Relaxed structures from a DFT study of interstitial Na at the extrinsic stacking fault on (111) in SiC (F-43m)

They can include metastable forms and reference structures, such as a clean host or a free molecule. Learned potentials proposed many of the starting structures, and made any amorphous part.

A guest at one site (C120NaSi120, charge +1), relaxed in r2SCAN:
241
Lattice="9.2414 -5.3355 0 0 10.671 0 0 0 25.1666" pbc="T T T"
C 7.604 -2.611 1.833
C 4.719 2.725 1.833
C 1.541 7.891 1.833
C 3.103 -0.012 1.852
C 6.153 0.017 1.872
C 9.232 -0.015 1.872
C 1.541 2.694 1.852
C 7.72 2.667 1.872
C 3.091 5.321 1.872
C 9.22 5.324 1.852
C 6.17 5.353 1.872
C 4.603 8.003 1.872
Si 9.063 -3.453 2.428
Si 3.26 1.883 2.428
Si 1.541 9.576 2.428
Si 4.627 -0.892 2.505
Si 7.679 -0.856 2.508
Si 9.225 1.744 2.508
Si 6.2 1.783 2.508
Si 7.696 4.444 2.505
Si 1.541 4.454 2.505
Si 4.644 4.479 2.508
Si 3.097 7.079 2.508
Si 6.122 7.118 2.508
Na 1.541 0.89 3.145
C 6.155 -3.553 4.394
C 9.215 -3.541 4.418
C 4.619 -0.888 4.396
C 7.696 -0.885 4.394
C 3.108 1.795 4.418
C 6.168 1.782 4.394
C 1.541 4.445 4.396
C 7.703 4.448 4.396
C 4.627 4.451 4.394
C 0 7.108 4.394
C 3.081 7.108 4.394
C 1.541 9.752 4.418
Si 6.158 -1.776 5.031
Si 9.235 -1.765 5.039
Si 4.635 0.889 5.039
Si 7.702 0.89 5.032
Si 9.234 3.546 5.039
Si 3.087 3.571 5.039
Si 6.164 3.559 5.031
Si 1.541 6.222 5.031
Si 4.621 6.225 5.032
Si 7.687 6.225 5.039
Si 3.089 8.881 5.039
Si 1.541 0.89 5.254
C 3.084 -1.778 6.924
C 6.163 -1.779 6.915
C 4.623 0.887 6.924
C 7.702 0.89 6.916
C 0.002 3.561 6.924
C 3.08 3.561 6.924
C 6.159 3.557 6.915
C 9.238 3.557 6.924
C 1.541 6.228 6.915
C 4.621 6.225 6.916
C 7.699 6.223 6.924
C 1.541 0.89 7.04
Si 4.626 -2.669 7.553
Si 7.701 -2.667 7.553
Si 3.107 -0.014 7.588
Si 6.165 -0.002 7.553
Si 1.541 2.699 7.588
Si 4.622 2.669 7.553
Si 7.697 2.666 7.553
Si 0.001 5.341 7.553
Si 3.08 5.341 7.553
Si 6.157 5.333 7.553
Si 9.216 5.321 7.588
Si 1.541 8.003 7.553
C 4.623 -2.668 9.434
C 7.702 -2.667 9.434
C 6.163 -0.001 9.434
C 4.621 2.668 9.434
C 7.699 2.668 9.434
C 0.001 5.339 9.434
C 3.08 5.339 9.434
C 6.159 5.335 9.434
C 1.541 8.004 9.434
C 3.088 -0.003 9.454
C 1.541 2.677 9.454
C 9.234 5.332 9.454
Si 6.162 -3.558 10.069
Si 9.239 -3.554 10.077
Si 4.628 -0.893 10.078
Si 7.703 -0.888 10.069
Si 3.084 1.781 10.077
Si 6.161 1.778 10.069
Si 4.619 4.447 10.069
Si 7.694 4.443 10.078
Si 1.541 4.456 10.078
Si -0.001 7.116 10.069
Si 3.082 7.116 10.069
Si 1.541 9.779 10.077
C 6.162 -3.557 11.957
C 1.541 -0.889 11.961
C 4.624 -0.89 11.962
C 7.703 -0.888 11.957
C 0 1.78 11.961
C 3.081 1.78 11.961
C 6.161 1.778 11.957
C 4.62 4.447 11.957
C 7.698 4.445 11.962
C 1.541 4.451 11.962
C 0 7.116 11.957
C 3.081 7.116 11.957
Si 9.24 -5.335 12.585
Si 4.622 -2.668 12.585
Si 7.701 -2.667 12.584
Si 3.082 0 12.585
Si 6.163 0.001 12.585
Si 1.541 2.67 12.585
Si 4.622 2.669 12.584
Si 7.7 2.667 12.585
Si 0 5.338 12.585
Si 3.081 5.338 12.585
Si 6.16 5.336 12.585
Si 1.541 8.003 12.584
C 4.621 -2.668 14.466
C 7.701 -2.667 14.466
C 0 0.001 14.466
C 3.081 0.001 14.466
C 6.162 0.001 14.466
C 1.541 2.669 14.466
C 4.622 2.669 14.466
C 7.701 2.668 14.466
C 0 5.337 14.466
C 3.081 5.337 14.466
C 6.161 5.336 14.466
C 1.541 8.004 14.466
Si 7.701 -4.445 15.096
Si 3.081 -1.778 15.096
Si 6.161 -1.778 15.097
Si 1.541 0.89 15.095
Si 4.621 0.89 15.096
Si 7.702 0.89 15.097
Si 0 3.558 15.096
Si 3.081 3.558 15.096
Si 6.161 3.558 15.097
Si 1.541 6.225 15.097
Si 4.621 6.226 15.097
Si 0 8.893 15.096
C 7.701 -4.445 16.986
C 3.081 -1.778 16.986
C 6.161 -1.778 16.987
C 1.541 0.89 16.985
C 4.621 0.89 16.986
C 7.702 0.89 16.987
C 0 3.558 16.986
C 3.081 3.558 16.986
C 6.162 3.558 16.987
C 1.541 6.225 16.987
C 4.621 6.226 16.987
C 0.001 8.893 16.986
Si 4.621 -2.667 17.608
Si 7.701 -2.667 17.608
Si 0.001 0.001 17.606
Si 3.08 0.001 17.606
Si 6.161 0.001 17.608
Si 1.541 2.668 17.606
Si 4.621 2.669 17.608
Si 7.702 2.669 17.608
Si 0 5.336 17.608
Si 3.081 5.336 17.608
Si 6.161 5.337 17.608
Si 1.541 8.004 17.608
C 4.62 -2.667 19.495
C 7.701 -2.667 19.495
C 0.001 0.001 19.493
C 3.08 0.001 19.493
C 6.161 0.001 19.495
C 1.541 2.668 19.493
C 4.621 2.669 19.495
C 7.702 2.669 19.495
C 0 5.336 19.495
C 3.081 5.336 19.495
C 6.162 5.337 19.495
C 1.541 8.004 19.495
Si 6.161 -3.556 20.116
Si 1.541 -0.888 20.115
Si 4.619 -0.887 20.113
Si 7.701 -0.888 20.116
Si 0.001 1.779 20.115
Si 3.081 1.779 20.115
Si 6.162 1.78 20.116
Si 1.541 4.445 20.113
Si 4.622 4.447 20.116
Si 7.703 4.448 20.113
Si 0 7.114 20.116
Si 3.081 7.114 20.116
C 6.159 -3.554 22.006
C 1.541 -0.888 22.005
C 4.617 -0.886 22.003
C 7.699 -0.888 22.006
C 0 1.779 22.005
C 3.081 1.779 22.005
C 6.163 1.781 22.006
C 1.541 4.442 22.003
C 4.623 4.448 22.006
C 7.706 4.449 22.003
C 0.001 7.112 22.006
C 3.08 7.112 22.006
Si 7.701 -4.443 22.622
Si 6.154 -1.774 22.62
Si 9.24 -1.778 22.622
Si 1.541 0.89 22.626
Si 4.622 0.892 22.622
Si 7.702 0.89 22.627
Si 3.083 3.557 22.622
Si 6.168 3.562 22.62
Si 1.541 6.217 22.62
Si 4.621 6.226 22.627
Si 0.002 8.892 22.622
Si 3.079 8.892 22.622
C 7.699 -4.439 24.516
C 6.144 -1.768 24.51
C 9.235 -1.779 24.516
C 1.541 0.89 24.521
C 4.624 0.897 24.516
C 7.702 0.89 24.522
C 3.088 3.557 24.516
C 6.178 3.567 24.51
C 1.541 6.206 24.51
C 4.621 6.226 24.522
C 0.005 8.888 24.516
C 3.076 8.888 24.516
Si 7.678 -2.654 25.107
Si 3.085 -0.002 25.131
Si 6.159 0.007 25.142
Si 9.237 -0.005 25.142
Si 1.541 2.674 25.131
Si 4.644 2.682 25.107
Si 7.708 2.667 25.142
Si 3.085 5.331 25.142
Si 6.164 5.343 25.142
Si 9.237 5.334 25.131
Si 1.541 7.977 25.107
Si 4.614 8.003 25.142

A guest at one site (C120NaSi120, charge +1), relaxed in r2SCAN:
241
Lattice="9.2414 -5.3355 0 0 10.671 0 0 0 25.1666" pbc="T T T"
C 7.697 -2.666 1.865
C 0 -0.001 1.867
C 3.081 0 1.867
C 6.159 0.002 1.868
C 1.54 2.668 1.867
C 4.625 2.67 1.865
C 7.704 2.668 1.868
C -0.001 5.333 1.868
C 3.081 5.333 1.868
C 6.163 5.337 1.868
C 1.54 7.998 1.865
C 4.618 8.003 1.868
Si 6.158 -3.555 2.486
Si 9.236 -3.554 2.479
Si 4.621 -0.89 2.487
Si 7.698 -0.888 2.486
Si 3.086 1.781 2.479
Si 6.164 1.781 2.486
Si 1.54 4.446 2.487
Si 4.624 4.447 2.486
Si 7.701 4.446 2.487
Si 0.001 7.11 2.486
Si 3.08 7.11 2.486
Si 1.54 9.776 2.479
C 6.155 -3.553 4.378
C 9.232 -3.552 4.369
C 4.62 -0.889 4.382
C 7.694 -0.886 4.378
C 3.09 1.783 4.369
C 6.167 1.782 4.378
C 1.54 4.446 4.382
C 4.628 4.449 4.378
C 7.702 4.446 4.382
C 0.001 7.106 4.378
C 3.08 7.106 4.378
C 1.54 9.771 4.369
Si 1.54 0.889 4.949
Si 6.16 -1.778 5.006
Si 9.232 -1.772 4.987
Si 4.632 0.894 4.987
Si 7.701 0.889 5.004
Si 9.24 3.545 4.987
Si 3.09 3.564 4.987
Si 6.163 3.558 5.006
Si 1.54 6.223 5.006
Si 4.621 6.224 5.004
Si 7.691 6.229 4.987
Si 3.082 8.881 4.987
C 1.54 0.889 6.803
C 6.163 -1.78 6.904
C 9.219 -1.751 6.883
C 4.657 0.895 6.883
C 7.701 0.889 6.9
C 9.229 3.523 6.883
C 3.104 3.584 6.883
C 6.159 3.556 6.904
C 1.54 6.226 6.904
C 4.621 6.224 6.9
C 7.666 6.23 6.883
C 3.093 8.858 6.883
Si 3.181 -0.058 7.448
Si 1.54 2.783 7.448
Si 9.142 5.277 7.448
Si 7.697 -2.666 7.531
Si 6.18 -0.005 7.534
Si 9.236 0.019 7.534
Si 4.625 2.67 7.531
Si 7.688 2.653 7.534
Si 6.142 5.331 7.534
Si 3.086 5.354 7.534
Si 1.541 7.998 7.531
Si 4.635 7.989 7.534
Na 1.541 0.889 8.792
C 7.669 -2.65 9.427
C 6.172 0.002 9.425
C 9.235 0.008 9.425
C 4.653 2.686 9.427
C 7.698 2.657 9.425
C 3.088 5.343 9.425
C 6.151 5.337 9.425
C 1.541 7.966 9.427
C 4.625 7.993 9.425
C 3.161 -0.047 9.459
C 1.541 2.76 9.459
C 9.161 5.289 9.459
Si 9.144 -3.501 10.147
Si 4.667 -0.916 10.082
Si 7.7 -0.875 10.069
Si 3.178 1.835 10.147
Si 6.175 1.772 10.069
Si 9.23 1.77 10.069
Si 7.656 4.419 10.083
Si 1.541 4.499 10.082
Si 4.622 4.461 10.069
Si 3.093 7.105 10.069
Si 6.148 7.107 10.069
Si 1.541 9.669 10.147
C 9.23 -3.55 11.997
C 4.632 -0.896 11.968
C 7.703 -0.888 11.961
C 3.093 1.785 11.997
C 6.162 1.777 11.961
C 9.24 1.779 11.961
C 4.62 4.447 11.961
C 7.691 4.44 11.968
C 1.541 4.459 11.968
C 3.083 7.114 11.961
C 6.161 7.112 11.961
C 1.541 9.768 11.997
Si 7.686 -2.659 12.612
Si 3.093 -0.007 12.603
Si 6.165 0 12.598
Si 9.24 0.003 12.598
Si 1.541 2.682 12.603
Si 4.636 2.676 12.612
Si 7.7 2.664 12.598
Si 3.083 5.338 12.598
Si 6.158 5.336 12.598
Si 9.23 5.328 12.603
Si 1.541 7.985 12.612
Si 4.623 7.999 12.598
C 7.696 -2.665 14.483
C 3.083 -0.002 14.477
C 6.162 0.001 14.476
C 9.24 0 14.476
C 1.541 2.67 14.477
C 4.626 2.671 14.483
C 7.702 2.666 14.476
C 3.082 5.336 14.476
C 6.16 5.336 14.476
C 9.24 5.334 14.477
C 1.541 7.997 14.483
C 4.621 8.002 14.476
Si 7.699 -4.446 15.113
Si 6.158 -1.777 15.116
Si 9.24 -1.777 15.113
Si 1.541 0.889 15.11
Si 4.624 0.89 15.113
Si 7.702 0.889 15.114
Si 3.083 3.559 15.113
Si 6.165 3.559 15.116
Si 1.541 6.22 15.116
Si 4.621 6.224 15.114
Si 0 8.89 15.113
Si 3.082 8.89 15.113
C 7.701 -4.446 16.998
C 3.081 -1.779 16.998
C 6.16 -1.778 16.999
C 1.541 0.889 16.995
C 4.621 0.889 16.998
C 7.702 0.889 16.998
C 0 3.557 16.998
C 3.081 3.557 16.998
C 6.163 3.558 16.999
C 1.541 6.223 16.999
C 4.621 6.224 16.998
C 0 8.892 16.998
Si 4.621 -2.668 17.625
Si 7.701 -2.668 17.624
Si 0 0 17.623
Si 3.081 0 17.623
Si 6.161 0 17.625
Si 1.541 2.667 17.623
Si 4.622 2.668 17.624
Si 7.702 2.667 17.625
Si 0 5.335 17.625
Si 3.081 5.335 17.625
Si 6.161 5.336 17.625
Si 1.541 8.002 17.624
C 4.621 -2.668 19.506
C 7.701 -2.668 19.505
C 0 0 19.504
C 3.081 0 19.504
C 6.161 0 19.506
C 1.541 2.667 19.504
C 4.621 2.668 19.505
C 7.702 2.667 19.506
C 0 5.335 19.506
C 3.081 5.335 19.506
C 6.161 5.336 19.506
C 1.541 8.003 19.505
Si 6.161 -3.557 20.131
Si 1.541 -0.89 20.13
Si 4.621 -0.889 20.131
Si 7.701 -0.89 20.131
Si 0 1.778 20.13
Si 3.081 1.778 20.13
Si 6.161 1.778 20.131
Si 1.541 4.446 20.131
Si 4.621 4.446 20.131
Si 7.702 4.446 20.131
Si 0 7.113 20.131
Si 3.081 7.113 20.131
C 6.161 -3.557 22.015
C 1.54 -0.89 22.014
C 4.62 -0.889 22.014
C 7.701 -0.89 22.015
C 0 1.778 22.014
C 3.081 1.778 22.014
C 6.161 1.778 22.015
C 1.54 4.445 22.014
C 4.621 4.446 22.015
C 7.702 4.446 22.014
C 0 7.113 22.015
C 3.081 7.113 22.015
Si 7.701 -4.446 22.637
Si 3.08 -1.779 22.637
Si 6.16 -1.778 22.638
Si 1.54 0.889 22.637
Si 4.621 0.889 22.637
Si 7.701 0.889 22.638
Si 0 3.557 22.637
Si 3.081 3.557 22.637
Si 6.162 3.557 22.638
Si 1.54 6.224 22.638
Si 4.621 6.224 22.638
Si 0 8.892 22.637
C 7.701 -4.446 24.524
C 3.08 -1.779 24.524
C 6.16 -1.778 24.524
C 1.54 0.889 24.524
C 4.621 0.889 24.524
C 7.701 0.889 24.525
C 0 3.556 24.524
C 3.081 3.556 24.524
C 6.163 3.558 24.524
C 1.54 6.223 24.524
C 4.621 6.224 24.525
C 0.001 8.892 24.524
Si 4.62 -2.668 25.145
Si 7.699 -2.667 25.143
Si 0 0 25.144
Si 3.081 0 25.144
Si 6.16 0 25.145
Si 1.54 2.668 25.144
Si 4.623 2.668 25.143
Si 7.702 2.668 25.145
Si 0 5.334 25.145
Si 3.081 5.334 25.145
Si 6.162 5.336 25.145
Si 1.54 8.001 25.143

A guest at one site (C120NaSi120, charge +1), relaxed in r2SCAN:
241
Lattice="9.2414 -5.3355 0 0 10.671 0 0 0 25.1666" pbc="T T T"
Si 4.622 -2.666 0
Si 7.702 -2.669 0
Si 3.08 -0.003 0.009
Si 6.168 -0.004 0.01
Si 1.537 2.67 0.009
Si 4.624 2.67 0.009
Si 7.7 2.667 0
Si 0.002 5.336 0
Si 3.08 5.345 0.01
Si 6.159 5.336 0
Si 9.234 5.332 0.01
Si 1.539 8.005 0
C 4.621 -2.666 1.882
C 7.702 -2.668 1.882
C 3.08 0 1.887
C 6.164 -0.001 1.888
C 1.539 2.669 1.887
C 4.621 2.669 1.887
C 7.7 2.667 1.882
C 0.001 5.336 1.882
C 3.08 5.34 1.888
C 6.16 5.336 1.882
C 9.238 5.334 1.888
C 1.54 8.005 1.882
Si 6.161 -3.556 2.51
Si 9.24 -3.557 2.513
Si 1.539 -0.889 2.513
Si 4.622 -0.889 2.513
Si 7.704 -0.89 2.513
Si 3.08 1.779 2.514
Si 6.162 1.778 2.513
Si 1.54 4.448 2.513
Si 4.62 4.448 2.513
Si 7.698 4.445 2.513
Si 0 7.115 2.51
Si 3.08 7.117 2.513
C 6.161 -3.556 4.394
C 1.54 -0.889 4.396
C 4.621 -0.889 4.396
C 7.702 -0.89 4.396
C 0 1.779 4.396
C 3.08 1.779 4.396
C 6.161 1.779 4.396
C 1.54 4.447 4.396
C 4.62 4.447 4.396
C 7.699 4.446 4.396
C 0 7.115 4.394
C 3.08 7.116 4.396
Si 7.7 -4.446 5.02
Si 3.08 -1.777 5.021
Si 6.161 -1.778 5.02
Si 1.54 0.89 5.021
Si 4.621 0.89 5.021
Si 7.702 0.889 5.02
Si 0.001 3.557 5.021
Si 3.08 3.558 5.021
Si 6.16 3.557 5.021
Si 1.54 6.226 5.02
Si 4.62 6.226 5.02
Si -0.001 8.893 5.02
C 7.701 -4.446 6.905
C 3.08 -1.777 6.906
C 6.161 -1.778 6.905
C 1.54 0.89 6.907
C 4.62 0.89 6.907
C 7.701 0.889 6.905
C 0.001 3.557 6.906
C 3.08 3.557 6.907
C 6.16 3.557 6.906
C 1.54 6.226 6.905
C 4.62 6.226 6.905
C -0.001 8.893 6.905
Si 4.62 -2.667 7.527
Si 7.702 -2.668 7.527
Si 0 0 7.528
Si 3.08 0.001 7.53
Si 6.161 0 7.528
Si 1.541 2.668 7.53
Si 4.62 2.668 7.53
Si 7.7 2.668 7.527
Si 0 5.336 7.527
Si 3.08 5.336 7.528
Si 6.16 5.336 7.527
Si 1.54 8.005 7.527
C 4.62 -2.666 9.414
C 7.702 -2.667 9.414
C 0 0.001 9.416
C 3.08 0.001 9.418
C 6.161 0.001 9.416
C 1.541 2.668 9.418
C 4.62 2.668 9.418
C 7.7 2.668 9.414
C 0 5.336 9.414
C 3.08 5.336 9.416
C 6.16 5.336 9.414
C 1.54 8.005 9.414
Si 6.161 -3.556 10.036
Si 1.54 -0.889 10.041
Si 4.621 -0.889 10.041
Si 7.701 -0.889 10.039
Si 0 1.779 10.041
Si 3.08 1.779 10.046
Si 6.161 1.779 10.041
Si 1.54 4.447 10.041
Si 4.62 4.447 10.041
Si 7.701 4.447 10.039
Si 0 7.115 10.036
Si 3.08 7.115 10.039
C 6.161 -3.556 11.928
C 1.54 -0.889 11.938
C 4.621 -0.889 11.938
C 7.702 -0.889 11.933
C -0.001 1.779 11.938
C 3.08 1.779 11.946
C 6.161 1.779 11.938
C 1.54 4.447 11.938
C 4.621 4.447 11.938
C 7.7 4.446 11.933
C 0 7.115 11.928
C 3.08 7.115 11.933
Si 4.623 -2.67 12.547
Si 7.697 -2.668 12.547
Si 9.24 0.004 12.547
Si 7.704 2.668 12.547
Si 6.162 5.339 12.547
Si 1.538 8.001 12.547
Si 3.08 -0.002 12.557
Si 6.163 -0.001 12.552
Si 1.538 2.67 12.557
Si 4.623 2.67 12.557
Si 3.08 5.339 12.552
Si 9.238 5.334 12.552
C 7.692 -2.668 14.437
C 6.165 -0.002 14.441
C 9.237 0.008 14.437
C 7.71 2.668 14.437
C 3.08 5.341 14.441
C 6.165 5.344 14.437
C 9.237 5.334 14.441
C 1.535 7.996 14.437
C 4.625 7.996 14.437
C 3.08 -0.008 14.455
C 1.533 2.672 14.455
C 4.628 2.672 14.455
Si 9.217 -1.764 15.04
Si 6.185 3.571 15.04
Si 3.08 8.866 15.04
Si 7.703 -4.441 15.071
Si 6.156 -1.778 15.071
Si 1.53 0.884 15.066
Si 4.63 0.884 15.066
Si 7.699 0.894 15.071
Si 3.08 3.569 15.066
Si 1.537 6.221 15.071
Si 4.623 6.221 15.071
Si 0.005 8.893 15.071
C 9.143 -1.721 16.937
C 6.259 3.614 16.937
C 3.08 8.78 16.937
C 7.709 -4.428 16.973
C 6.141 -1.779 16.973
C 1.52 0.878 16.958
C 4.641 0.878 16.958
C 7.693 0.907 16.973
C 3.08 3.581 16.958
C 1.529 6.209 16.973
C 4.631 6.209 16.973
C 0.019 8.892 16.973
Si 3.08 -0.205 17.527
Si 1.363 2.771 17.527
Si 4.798 2.771 17.527
Si 7.662 -2.664 17.609
Si 6.166 -0.003 17.607
Si 9.219 0.033 17.609
Si 7.74 2.672 17.609
Si 3.08 5.342 17.607
Si 9.236 5.333 17.607
Si 6.183 5.368 17.609
Si 1.524 7.968 17.609
Si 4.637 7.968 17.609
Na 3.08 1.779 18.251
C 7.694 -2.664 19.495
C 0.001 0.001 19.497
C 3.08 -0.031 19.519
C 6.16 0.001 19.497
C 9.235 0.005 19.495
C 1.513 2.684 19.519
C 4.648 2.684 19.519
C 7.708 2.672 19.495
C 3.08 5.335 19.497
C 6.167 5.34 19.495
C 1.539 7.996 19.495
C 4.621 7.996 19.495
Si 6.161 -3.556 20.134
Si 9.227 -3.557 20.14
Si 4.628 -0.901 20.14
Si 7.698 -0.887 20.132
Si 6.175 1.778 20.14
Si 7.704 4.449 20.132
Si 1.533 4.46 20.14
Si 4.627 4.46 20.14
Si 0 7.115 20.134
Si 3.08 7.111 20.132
Si 1.532 9.77 20.14
Si 3.08 1.779 20.357
C 6.161 -3.556 22.017
C 9.239 -3.559 22.025
C 4.624 -0.889 22.025
C 7.703 -0.89 22.017
C 6.163 1.776 22.025
C 7.699 4.446 22.017
C 1.541 4.45 22.025
C 4.619 4.45 22.025
C 0 7.115 22.017
C 3.08 7.117 22.017
C 1.537 9.782 22.025
C 3.08 1.779 22.142
Si 3.08 -1.778 22.655
Si 6.166 -1.78 22.654
Si 1.514 0.875 22.69
Si 4.647 0.874 22.69
Si 7.705 0.887 22.654
Si -0.001 3.558 22.655
Si 3.08 3.588 22.69
Si 6.161 3.558 22.655
Si 9.237 3.555 22.654
Si 1.541 6.23 22.654
Si 4.62 6.23 22.654
Si 7.697 6.222 22.654
C 3.08 -1.777 24.536
C 6.163 -1.779 24.536
C 7.703 0.888 24.536
C 0 3.557 24.536
C 6.16 3.557 24.536
C 9.239 3.557 24.536
C 1.541 6.228 24.536
C 4.62 6.228 24.536
C 7.699 6.224 24.536
C 1.533 0.885 24.557
C 4.628 0.885 24.557
C 3.08 3.566 24.557

A guest at one site (C120NaSi120, charge +1), relaxed in r2SCAN:
241
Lattice="9.2414 -5.3355 0 0 10.671 0 0 0 25.1666" pbc="T T T"
C 4.622 -2.668 1.874
C 7.703 -2.668 1.875
C 0.001 0 1.876
C 3.081 0 1.876
C 6.162 0 1.874
C 1.541 2.668 1.876
C 4.621 2.667 1.875
C 7.702 2.668 1.874
C 0.001 5.336 1.874
C 3.081 5.336 1.874
C 6.162 5.335 1.874
C 1.541 8.005 1.875
Si 6.163 -3.557 2.497
Si 1.541 -0.888 2.499
Si 4.622 -0.889 2.497
Si 7.703 -0.889 2.497
Si 0.002 1.778 2.499
Si 3.081 1.778 2.499
Si 6.161 1.778 2.497
Si 1.541 4.447 2.497
Si 4.621 4.446 2.497
Si 7.702 4.446 2.497
Si 0.001 7.115 2.497
Si 3.081 7.115 2.497
C 6.163 -3.557 4.384
C 1.541 -0.888 4.388
C 4.622 -0.889 4.385
C 7.703 -0.89 4.384
C 0.002 1.778 4.388
C 3.081 1.778 4.388
C 6.161 1.778 4.384
C 1.541 4.446 4.385
C 4.621 4.446 4.384
C 7.702 4.447 4.385
C 0.001 7.115 4.384
C 3.081 7.115 4.384
Si 7.702 -4.446 5.006
Si 3.082 -1.778 5.006
Si 6.162 -1.778 5.004
Si 1.541 0.89 5.011
Si 4.622 0.889 5.006
Si 7.702 0.89 5.001
Si 0.001 3.557 5.006
Si 3.081 3.557 5.006
Si 6.162 3.557 5.004
Si 1.541 6.225 5.004
Si 4.622 6.225 5.001
Si 0.001 8.893 5.006
C 7.702 -4.446 6.898
C 3.082 -1.779 6.898
C 6.162 -1.778 6.893
C 1.541 0.89 6.906
C 4.622 0.89 6.898
C 7.702 0.89 6.889
C 0.001 3.558 6.898
C 3.082 3.558 6.898
C 6.162 3.558 6.893
C 1.541 6.225 6.893
C 4.622 6.225 6.889
C 0.001 8.892 6.898
Si 7.7 -2.666 7.514
Si 3.084 -0.001 7.519
Si 6.166 0.001 7.509
Si 9.24 0.003 7.509
Si 1.541 2.671 7.519
Si 4.624 2.669 7.514
Si 7.701 2.665 7.509
Si 3.084 5.339 7.509
Si 6.158 5.336 7.509
Si 9.24 5.334 7.519
Si 1.541 8.001 7.514
Si 4.623 8 7.509
C 7.698 -2.665 9.404
C 3.089 -0.004 9.418
C 6.171 0.001 9.4
C 9.238 0.008 9.4
C 1.541 2.676 9.418
C 4.626 2.671 9.404
C 7.698 2.66 9.4
C 3.086 5.343 9.4
C 6.153 5.336 9.4
C 9.235 5.332 9.418
C 1.541 7.999 9.404
C 4.626 7.996 9.4
Si 9.233 -3.551 10.028
Si 4.646 -0.903 10.003
Si 7.707 -0.889 10.034
Si 3.091 1.784 10.028
Si 6.159 1.774 10.034
Si 9.24 1.783 10.034
Si 4.616 4.447 10.034
Si 7.678 4.433 10.003
Si 1.541 4.474 10.003
Si 3.084 7.119 10.034
Si 6.164 7.11 10.034
Si 1.541 9.771 10.028
C 9.223 -3.545 11.92
C 4.72 -0.946 11.899
C 7.722 -0.888 11.936
C 3.101 1.79 11.92
C 6.153 1.761 11.936
C 9.232 1.795 11.936
C 4.602 4.448 11.936
C 7.604 4.39 11.899
C 1.541 4.56 11.899
C 3.092 7.131 11.936
C 6.171 7.097 11.936
C 1.541 9.759 11.92
Si 3.259 -0.102 12.488
Si 1.541 2.873 12.488
Si 9.065 5.233 12.488
Si 7.697 -2.665 12.57
Si 6.201 -0.004 12.571
Si 9.226 0.036 12.571
Si 7.679 2.636 12.571
Si 4.627 2.671 12.57
Si 6.123 5.332 12.571
Si 3.098 5.372 12.571
Si 1.541 7.998 12.57
Si 4.645 7.972 12.571
Na 1.541 0.89 13.215
C 4.629 -2.672 14.456
C 7.705 -2.669 14.46
C 3.11 -0.016 14.478
C 6.17 -0.004 14.456
C 1.541 2.7 14.478
C 4.619 2.666 14.46
C 7.695 2.663 14.456
C 0.001 5.345 14.456
C 3.082 5.345 14.456
C 6.154 5.331 14.456
C 9.214 5.32 14.478
C 1.541 8.007 14.46
Si 6.167 -1.781 15.098
Si 9.237 -1.765 15.106
Si 4.636 0.887 15.106
Si 7.702 0.89 15.1
Si 9.233 3.546 15.106
Si 3.086 3.571 15.106
Si 6.157 3.555 15.098
Si 1.541 6.23 15.098
Si 4.622 6.225 15.1
Si 7.688 6.222 15.106
Si 3.091 8.882 15.106
Si 1.541 0.889 15.323
C 7.701 -4.446 16.997
C 3.082 -1.78 16.997
C 6.162 -1.778 16.988
C 4.623 0.89 16.997
C 7.702 0.89 16.988
C 0 3.558 16.997
C 3.083 3.558 16.997
C 6.162 3.557 16.988
C 1.541 6.225 16.988
C 4.622 6.225 16.988
C 0.001 8.891 16.997
C 1.541 0.89 17.111
Si 4.625 -2.67 17.624
Si 7.7 -2.666 17.626
Si 6.165 -0.001 17.624
Si 4.624 2.669 17.626
Si 7.699 2.666 17.624
Si 0.001 5.34 17.624
Si 3.082 5.34 17.624
Si 6.158 5.334 17.624
Si 1.541 8.001 17.626
Si 3.108 -0.015 17.659
Si 1.541 2.698 17.659
Si 9.216 5.321 17.659
C 4.624 -2.668 19.505
C 7.702 -2.668 19.506
C 3.089 -0.004 19.526
C 6.164 -0.001 19.505
C 1.541 2.676 19.526
C 4.622 2.668 19.506
C 7.7 2.667 19.505
C 0.001 5.338 19.505
C 3.081 5.338 19.505
C 6.16 5.334 19.505
C 9.235 5.332 19.526
C 1.541 8.004 19.506
Si 6.162 -3.558 20.137
Si 9.239 -3.555 20.145
Si 4.629 -0.893 20.145
Si 7.704 -0.889 20.137
Si 3.085 1.781 20.145
Si 6.162 1.777 20.137
Si 4.62 4.447 20.137
Si 7.695 4.442 20.145
Si 1.541 4.455 20.145
Si 0 7.115 20.137
Si 3.083 7.115 20.137
Si 1.541 9.778 20.145
C 6.162 -3.558 22.019
C 1.541 -0.89 22.023
C 4.625 -0.891 22.024
C 7.703 -0.889 22.019
C 0 1.779 22.023
C 3.082 1.779 22.023
C 6.161 1.778 22.019
C 4.621 4.446 22.019
C 7.699 4.445 22.024
C 1.541 4.45 22.024
C 0.001 7.115 22.019
C 3.082 7.115 22.019
Si 7.701 -4.447 22.649
Si 3.083 -1.779 22.649
Si 6.164 -1.78 22.649
Si 1.541 0.889 22.65
Si 4.623 0.889 22.649
Si 7.702 0.889 22.647
Si 0.001 3.559 22.649
Si 3.081 3.559 22.649
Si 6.16 3.556 22.649
Si 1.541 6.228 22.649
Si 4.622 6.225 22.647
Si 0 8.892 22.649
C 7.702 -4.446 24.532
C 3.082 -1.778 24.532
C 6.163 -1.779 24.531
C 1.541 0.889 24.532
C 4.622 0.889 24.532
C 7.702 0.889 24.53
C 0.001 3.558 24.532
C 3.081 3.558 24.532
C 6.16 3.556 24.531
C 1.541 6.227 24.531
C 4.622 6.225 24.53
C 0 8.893 24.532
Si 4.622 -2.668 25.156
Si 7.703 -2.668 25.157
Si 0.001 0 25.157
Si 3.082 0 25.157
Si 6.162 0 25.156
Si 1.541 2.668 25.157
Si 4.621 2.668 25.157
Si 7.701 2.668 25.156
Si 0.001 5.336 25.156
Si 3.081 5.336 25.156
Si 6.161 5.335 25.156
Si 1.541 8.004 25.157
